Relaxed structures: Fm-3m Ir(100) on F-43m GaAs(100)

4 cells of Ir(100) on 2 of GaAs(100), with [01-1] along [001]; the film is strained by +4.2% and +4.2% in the plane and −2.9% along its normal. The learned potential PET-MAD placed the film on the substrate, for up to three pairs of terminations. DFT then relaxed up to 6 Å on each side of the interface, with the rest of the substrate held and the rest of the film rigid, and the same atoms of each slab alone.

The interface (As16Ga16Ir28), relaxed in r2SCAN+rVV10:
60
Lattice="3.9949 3.9949 0 -3.9949 3.9949 0 0 0 48" pbc="T T F"
As 0.002 5.972 6.61
Ga -1.498 5.989 8.395
Ga 1.494 5.989 8.402
As -1.999 3.994 9.721
As 1.998 3.991 9.723
Ga 0 0.022 11.155
Ga -0.001 3.974 11.154
As 0 1.998 12.569
As 0 5.992 12.569
Ga -1.998 1.998 13.982
Ga 1.998 1.998 13.982
As -1.998 3.995 15.394
As 1.997 3.995 15.394
Ga 0 0 16.807
Ga 0 3.995 16.807
As 0 1.998 18.219
As 0 5.992 18.219
Ga -1.998 1.998 19.632
Ga 1.998 1.998 19.632
As -1.998 3.995 21.044
As 1.997 3.995 21.044
Ga 0 0 22.456
Ga 0 3.995 22.456
As -0.046 1.998 23.825
As 0.012 5.992 23.897
Ga 1.923 1.998 25.213
Ga -1.954 1.998 25.344
As 2.051 3.912 26.707
As -1.944 4.079 26.707
Ga 0.127 4.51 28.171
Ga 0.127 7.476 28.17
As -0.825 1.998 28.899
Ir 1.024 5.993 30.125
Ir 1.121 1.998 30.438
Ir -0.885 4.006 30.412
Ir 3.11 3.985 30.411
Ir -0.929 1.998 32.169
Ir -2.888 3.981 32.167
Ir 1.107 4.01 32.167
Ir -0.847 5.993 32.191
Ir 1.094 1.998 34.026
Ir -0.898 3.986 34.031
Ir 3.097 4.005 34.031
Ir 1.117 5.993 34.026
Ir -0.891 1.998 35.884
Ir -2.888 3.995 35.884
Ir 1.107 3.996 35.884
Ir -0.891 5.993 35.884
Ir 1.107 1.998 37.757
Ir -0.891 3.996 37.757
Ir 3.104 3.996 37.757
Ir 1.107 5.993 37.757
Ir -0.89 1.997 39.636
Ir -2.887 3.994 39.636
Ir 1.108 3.994 39.636
Ir -0.89 5.992 39.636
Ir 1.11 1.996 41.37
Ir -0.887 3.994 41.37
Ir 3.108 3.994 41.37
Ir 1.11 5.991 41.37

The strained slab of Fm-3m Ir(100) alone (Ir28), relaxed in r2SCAN+rVV10:
28
Lattice="3.9949 3.9949 0 -3.9949 3.9949 0 0 0 24" pbc="T T F"
Ir 1.08 1.998 6.541
Ir -0.918 3.996 6.541
Ir 3.077 3.996 6.541
Ir 1.08 5.993 6.541
Ir -0.917 1.998 8.265
Ir -2.915 3.995 8.265
Ir 1.08 3.996 8.265
Ir -0.917 5.993 8.265
Ir 1.08 1.998 10.148
Ir -0.917 3.996 10.148
Ir 3.078 3.996 10.148
Ir 1.08 5.993 10.148
Ir -0.918 1.998 12
Ir -2.915 3.996 12
Ir 1.08 3.996 12
Ir -0.918 5.993 12
Ir 1.08 1.999 13.872
Ir -0.918 3.996 13.872
Ir 3.077 3.996 13.872
Ir 1.08 5.994 13.872
Ir -0.917 1.997 15.752
Ir -2.914 3.994 15.752
Ir 1.081 3.994 15.752
Ir -0.917 5.992 15.752
Ir 1.083 1.997 17.485
Ir -0.914 3.994 17.485
Ir 3.081 3.994 17.485
Ir 1.083 5.992 17.485

The interface (As16Ga16Ir28), relaxed in r2SCAN+rVV10:
60
Lattice="3.9949 3.9949 0 -3.9949 3.9949 0 0 0 48" pbc="T T F"
Ga -3.994 3.994 7.321
As -0.006 2.286 7.416
As -0.003 5.702 7.416
Ga 1.994 1.995 8.924
Ga 1.993 5.991 8.923
As -2 3.992 10.371
As 1.999 3.991 10.37
Ga 0 0 11.779
Ga 0 3.995 11.779
As 0 1.998 13.191
As 0 5.992 13.191
Ga -1.998 1.998 14.604
Ga 1.998 1.998 14.604
As -1.998 3.995 16.016
As 1.997 3.995 16.016
Ga 0 0 17.428
Ga 0 3.995 17.428
As 0 1.998 18.841
As 0 5.992 18.841
Ga -1.998 1.998 20.253
Ga 1.998 1.998 20.253
As -1.998 3.995 21.666
As 1.997 3.995 21.666
Ga 0 3.996 23.043
Ga 0 0.001 23.114
As -0.001 2.057 24.499
As -0.001 5.936 24.499
Ga -1.999 1.999 25.95
Ga 1.996 1.999 25.95
As -2.681 3.997 27.296
As 2.677 3.997 27.296
Ga -0.003 4.001 28.134
Ir -2.054 4.002 29.625
Ir 2.048 4.003 29.625
Ir -0.003 1.994 29.663
Ir -0.003 6.01 29.662
Ir -2.001 2.004 31.427
Ir 1.995 2.004 31.427
Ir -0.003 4.002 31.419
Ir -0.003 0.007 31.486
Ir -0.003 2.015 33.295
Ir -1.999 4.002 33.31
Ir 1.992 4.002 33.31
Ir -0.003 5.989 33.295
Ir -0.003 0.007 35.159
Ir -2.001 2.005 35.159
Ir 1.994 2.005 35.159
Ir -0.003 4.002 35.159
Ir -0.003 2.005 37.031
Ir -2.001 4.003 37.031
Ir 1.994 4.003 37.031
Ir -0.003 6 37.031
Ir -0.002 0.006 38.911
Ir -2 2.004 38.911
Ir 1.995 2.004 38.911
Ir -0.002 4.001 38.911
Ir 0 2.003 40.645
Ir -1.997 4.001 40.645
Ir 1.998 4.001 40.645
Ir 0 5.998 40.645
